Relaxed structures: Fm-3m Pt(111) on Immm V3B4(112)

9 cells of Pt(111) on 2 of V3B4(112), with [1-10] along [3-1-1]; the film is strained by +1.5% and −4.5% in the plane and +2.1% along its normal. The learned potential PET-MAD placed the film on the substrate, for up to three pairs of terminations. DFT then relaxed up to 6 Å on each side of the interface, with the rest of the substrate held and the rest of the film rigid, and the same atoms of each slab alone.

The interface (48 B, 54 Pt and 36 V atoms), relaxed in r2SCAN+rVV10:
138
Lattice="4.1963 6.9065 0 -4.2737 6.9065 0 0 0 38.4" pbc="T T F"
B 0.843 5.341 7.06
B 0.804 12.248 7.06
B -0.176 2.425 7.235
B -0.215 9.331 7.235
V -1.327 5.919 7.318
V 2.908 5.919 7.318
B -0.238 4.078 7.529
B -0.277 10.984 7.529
V 1.863 3.278 7.591
V 1.824 10.185 7.591
V -3.438 7.481 7.76
V 0.797 7.481 7.76
B -1.318 8.165 7.789
B 2.917 8.165 7.789
B -1.234 4.616 9.024
B -1.272 11.522 9.024
B -2.321 8.686 9.206
B 1.914 8.686 9.206
V 0.868 5.276 9.253
V 0.829 12.182 9.253
V -0.175 2.599 9.512
V -0.214 9.506 9.512
V -1.248 6.829 9.714
V 2.987 6.829 9.714
B 1.947 3.418 9.75
B 1.908 10.324 9.75
B -3.365 7.478 9.932
B 0.87 7.478 9.932
B 0.918 3.983 11.047
B 0.88 10.89 11.047
B -0.124 1.128 11.229
V -1.2 4.623 11.249
B -0.162 8.035 11.229
V -1.239 11.529 11.249
V -2.276 8.854 11.502
V 1.959 8.854 11.502
V -3.312 6.181 11.739
V 0.923 6.181 11.739
B -0.116 2.767 11.752
B -0.155 9.674 11.752
B -1.194 6.818 11.944
B 3.041 6.818 11.944
B -1.155 3.334 13.046
B -1.194 10.24 13.046
B -2.234 7.384 13.238
B 2.001 7.384 13.238
V 0.962 3.971 13.251
V 0.923 10.877 13.251
V -0.078 1.299 13.502
V -0.112 8.204 13.498
V -1.157 5.526 13.745
V 3.08 5.53 13.751
B -2.237 9.025 13.769
B 2.003 9.023 13.77
B -3.275 6.17 13.955
B 0.964 6.168 13.954
B 0.999 2.681 15.078
B 0.963 9.59 15.063
B -0.077 6.734 15.243
V -1.111 3.312 15.273
V -1.151 10.233 15.257
B -0.115 13.646 15.252
V -2.193 7.558 15.497
V 2.048 7.56 15.536
B -0.037 1.476 15.813
V 1.004 4.882 15.78
B -0.075 8.374 15.777
V 0.956 11.782 15.78
B -1.129 5.519 15.949
B 3.117 5.53 15.973
B -1.09 2 17.136
B -1.11 8.938 17.066
V 1.063 2.668 17.301
B -2.132 6.091 17.285
B 2.077 6.083 17.286
V 0.988 9.598 17.267
V -4.236 6.888 17.44
V -0.049 6.866 17.434
V -1.085 4.235 17.722
B -2.1 7.726 17.784
V -1.105 11.152 17.773
B 2 7.717 17.854
B 0.993 4.805 17.963
B 1.012 11.795 18.024
Pt 1.77 6.066 19.542
Pt 3.213 8.405 19.469
Pt 0.273 8.341 19.623
Pt -1.113 6.013 19.747
Pt -2.567 8.27 19.715
Pt 0.377 3.772 19.796
Pt 1.646 10.613 19.77
Pt 0.203 12.845 19.811
Pt -1.184 10.53 20.075
Pt 0.228 2.068 22.045
Pt 0.261 6.677 22.032
Pt 3.03 6.679 22.04
Pt 1.647 8.978 22.017
Pt -1.166 4.388 22.125
Pt -2.604 6.675 22.111
Pt 1.637 4.391 22.215
Pt -1.189 8.92 22.181
Pt 0.222 11.278 22.232
Pt 0.237 0.489 24.407
Pt -1.178 2.783 24.42
Pt 1.638 2.774 24.449
Pt -1.197 7.382 24.445
Pt 1.627 7.394 24.384
Pt -2.589 5.098 24.463
Pt 0.222 5.098 24.453
Pt 3.048 5.099 24.478
Pt 0.211 9.679 24.462
Pt 0.24 3.502 26.746
Pt -1.185 5.804 26.746
Pt 1.639 5.804 26.746
Pt -2.609 8.106 26.746
Pt 0.214 8.106 26.746
Pt 3.037 8.106 26.746
Pt -1.211 10.408 26.746
Pt 1.613 10.408 26.746
Pt 0.188 12.711 26.746
Pt 0.25 1.955 29.043
Pt -1.175 4.257 29.043
Pt 1.648 4.257 29.043
Pt -2.599 6.559 29.043
Pt 0.224 6.559 29.043
Pt 3.047 6.559 29.043
Pt -1.201 8.862 29.043
Pt 1.623 8.862 29.043
Pt 0.198 11.164 29.043
Pt -1.168 2.72 31.382
Pt -2.592 5.022 31.382
Pt 0.231 5.022 31.382
Pt -4.017 7.324 31.382
Pt -1.193 7.324 31.382
Pt 1.63 7.324 31.382
Pt -2.618 9.626 31.382
Pt 0.205 9.626 31.382
Pt -1.219 11.929 31.382

The slab of Immm V3B4(112) alone (48 B and 36 V atoms), relaxed in r2SCAN+rVV10:
84
Lattice="4.1963 6.9065 0 -4.2737 6.9065 0 0 0 24" pbc="T T F"
B 0.843 5.341 6.562
B 0.804 12.248 6.562
B -0.176 2.425 6.736
B -0.215 9.331 6.736
V -1.327 5.919 6.82
V 2.908 5.919 6.82
B -0.238 4.078 7.03
B -0.277 10.984 7.03
V 1.863 3.278 7.093
V 1.824 10.185 7.093
V -3.438 7.481 7.261
V 0.797 7.481 7.261
B -1.318 8.165 7.29
B 2.917 8.165 7.29
B -1.234 4.616 8.526
B -1.272 11.522 8.526
B -2.321 8.686 8.707
B 1.914 8.686 8.707
V 0.868 5.276 8.755
V 0.829 12.182 8.755
V -0.175 2.599 9.014
V -0.214 9.506 9.014
V -1.248 6.829 9.215
V 2.987 6.829 9.215
B 1.947 3.418 9.252
B 1.908 10.324 9.252
B -3.365 7.478 9.434
B 0.87 7.478 9.434
B 0.918 3.983 10.548
B 0.88 10.89 10.548
B -0.124 1.128 10.731
V -1.2 4.623 10.75
B -0.162 8.035 10.731
V -1.239 11.529 10.75
V -2.276 8.854 11.003
V 1.959 8.854 11.003
V -3.312 6.181 11.24
V 0.923 6.181 11.24
B -0.116 2.767 11.253
B -0.155 9.674 11.253
B -1.194 6.818 11.445
B 3.041 6.818 11.445
B -1.155 3.334 12.547
B -1.194 10.24 12.547
B -2.234 7.384 12.74
B 2.001 7.384 12.74
V 0.962 3.971 12.752
V 0.923 10.877 12.752
V -0.076 1.296 13
V -0.115 8.202 13
V -1.155 5.531 13.251
V 3.08 5.531 13.251
B -2.235 9.024 13.264
B 2.001 9.024 13.264
B -3.279 6.173 13.449
B 0.956 6.173 13.449
B 1 2.671 14.559
B 0.962 9.577 14.559
V -1.111 3.318 14.782
B -0.075 6.735 14.753
V -1.15 10.225 14.782
B -0.114 13.642 14.753
V -2.188 7.548 14.994
V 2.046 7.548 14.994
B -0.037 1.467 15.319
V 1.01 4.879 15.251
B -0.076 8.373 15.319
V 0.971 11.786 15.251
B -1.13 5.535 15.483
B 3.105 5.535 15.483
V 1.073 2.682 16.738
V 1.034 9.588 16.738
B -1.037 2.004 16.763
B -1.075 8.911 16.763
V -0.009 6.853 16.924
V -0.047 13.76 16.924
B -2.128 6.08 17.004
B 2.107 6.08 17.004
V -1.04 4.232 17.197
V -1.079 11.138 17.198
B -2.188 7.733 17.258
B 2.047 7.733 17.258
B 1.027 4.806 17.444
B 0.988 11.713 17.444

The strained slab of Fm-3m Pt(111) alone (54 Pt atoms), relaxed in r2SCAN+rVV10:
54
Lattice="4.1963 6.9065 0 -4.2737 6.9065 0 0 0 25.6" pbc="T T F"
Pt 0.243 3.857 7.028
Pt -1.182 6.16 7.028
Pt 1.641 6.16 7.028
Pt -2.606 8.462 7.028
Pt 0.217 8.462 7.028
Pt 3.04 8.462 7.028
Pt -1.208 10.764 7.028
Pt 1.616 10.764 7.028
Pt 0.191 13.066 7.028
Pt 0.26 2.186 9.36
Pt -1.164 4.488 9.36
Pt 1.659 4.488 9.36
Pt -2.589 6.79 9.36
Pt 0.234 6.79 9.36
Pt 3.058 6.79 9.36
Pt -1.19 9.093 9.36
Pt 1.633 9.092 9.36
Pt 0.209 11.395 9.36
Pt 0.275 0.572 11.653
Pt -1.15 2.875 11.653
Pt 1.673 2.875 11.653
Pt -2.574 5.177 11.653
Pt 0.249 5.177 11.653
Pt 3.072 5.177 11.653
Pt -1.176 7.479 11.653
Pt 1.648 7.479 11.653
Pt 0.223 9.781 11.653
Pt 0.261 3.56 13.944
Pt -1.164 5.863 13.944
Pt 1.659 5.863 13.944
Pt -2.589 8.165 13.944
Pt 0.235 8.165 13.944
Pt 3.058 8.165 13.944
Pt -1.19 10.467 13.944
Pt 1.633 10.467 13.944
Pt 0.209 12.769 13.944
Pt 0.27 2.013 16.24
Pt -1.154 4.316 16.24
Pt 1.669 4.316 16.24
Pt -2.579 6.618 16.24
Pt 0.245 6.618 16.24
Pt 3.068 6.618 16.24
Pt -1.18 8.92 16.24
Pt 1.643 8.92 16.24
Pt 0.219 11.222 16.24
Pt 0.278 0.476 18.579
Pt -1.147 2.778 18.579
Pt 1.677 2.778 18.579
Pt -2.571 5.081 18.579
Pt 0.252 5.081 18.579
Pt 3.075 5.081 18.579
Pt -1.173 7.383 18.579
Pt 1.651 7.383 18.579
Pt 0.226 9.685 18.579
